Relaxed crystal structures

Cd3Te2Se (Cc), relaxed in r2SCAN+rVV10:
{"group": "Cc", "cell": {"a": 7.808, "b": 13.531, "c": 7.801, "beta": 109.37}, "sites": [["Cd", "4a", 0, 0.0756, 0], ["Cd", "4a", 0.0038, 0.2404, 0.5182], ["Cd", "4a", 0.0236, 0.4164, 0.0196], ["Te", "4a", 0.3831, 0.0846, 0.1373], ["Te", "4a", 0.3844, 0.2533, 0.6368], ["Se", "4a", 0.3839, 0.42, 0.138]]}

Be5Te3Se2 (I-4m2), relaxed in r2SCAN+rVV10:
{"group": "I-4m2", "cell": {"a": 3.859, "c": 27.108}, "sites": [["Be", "2a", 0, 0, 0], ["Be", "4e", 0, 0, 0.1968], ["Be", "4e", 0, 0, 0.4098], ["Te", "2c", 0, 0.5, 0.25], ["Te", "4f", 0, 0.5, 0.6437], ["Se", "4f", 0, 0.5, 0.0451]]}

Be5Te3Se2 (C2), relaxed in r2SCAN+rVV10:
{"group": "C2", "cell": {"a": 12.18, "b": 5.442, "c": 8.607, "beta": 135.04}, "sites": [["Te", "2a", 0, 0, 0], ["Te", "4c", 0.4038, 0.0012, 0.6013], ["Se", "4c", 0.1988, 0.001, 0.8027], ["Be", "2b", 0, 0.7834, 0.5], ["Be", "4c", 0.1157, 0.2512, 0.9109], ["Be", "4c", 0.2939, 0.2331, 0.7049]]}

In2TeSe (P-6m2), relaxed in r2SCAN+rVV10:
{"group": "P-6m2", "cell": {"a": 4.169, "c": 17.249}, "sites": [["In", "2g", 0, 0, 0.0803], ["In", "2h", "1/3", "2/3", 0.419], ["Te", "2i", "2/3", "1/3", 0.1647], ["Se", "2g", 0, 0, 0.3504]]}

Ge3TeSe2 (P3m1), relaxed in r2SCAN+rVV10:
{"group": "P3m1", "cell": {"a": 4.007, "c": 10.456}, "sites": [["Ge", "1a", 0, 0, 0], ["Ge", "1b", "1/3", "2/3", 0.323], ["Ge", "1c", "2/3", "1/3", 0.6801], ["Te", "1a", 0, 0, 0.4702], ["Se", "1b", "1/3", "2/3", 0.8038], ["Se", "1c", "2/3", "1/3", 0.1246]]}

Ge3TeSe2 (C2/m), relaxed in r2SCAN+rVV10:
{"group": "C2/m", "cell": {"a": 6.647, "b": 11.527, "c": 8.344, "beta": 106.71}, "sites": [["Ge", "4i", 0.3848, 0, 0.1188], ["Ge", "8j", 0.3719, 0.3293, 0.1193], ["Te", "4i", 0.1133, 0, 0.3109], ["Se", "8j", 0.1013, 0.3328, 0.2831]]}

Ge3TeSe2 (P3m1), relaxed in r2SCANh:
{"group": "P3m1", "cell": {"a": 3.997, "c": 10.935}, "sites": [["Ge", "1a", 0, 0, 0], ["Ge", "1b", "1/3", "2/3", 0.3263], ["Ge", "1c", "2/3", "1/3", 0.68], ["Te", "1a", 0, 0, 0.4648], ["Se", "1b", "1/3", "2/3", 0.7959], ["Se", "1c", "2/3", "1/3", 0.1167]]}

Mg3Te2Se (Cc), relaxed in r2SCAN+rVV10:
{"group": "Cc", "cell": {"a": 7.672, "b": 13.301, "c": 7.658, "beta": 109.33}, "sites": [["Mg", "4a", 0, 0.0735, 0], ["Mg", "4a", 0.0055, 0.239, 0.5225], ["Mg", "4a", 0.0302, 0.416, 0.023], ["Te", "4a", 0.3851, 0.0843, 0.1393], ["Te", "4a", 0.3874, 0.254, 0.6392], ["Se", "4a", 0.3868, 0.4202, 0.1406]]}

Mg3Te2Se (Cmc21), relaxed in r2SCAN+rVV10:
{"group": "Cmc2_1", "cell": {"a": 13.345, "b": 7.673, "c": 7.204}, "sites": [["Mg", "4a", 0, 0.3521, 0.0125], ["Mg", "8b", 0.3426, 0.3243, 0.9835], ["Se", "4a", 0, 0.3392, 0.3712], ["Te", "8b", 0.3364, 0.329, 0.3704]]}
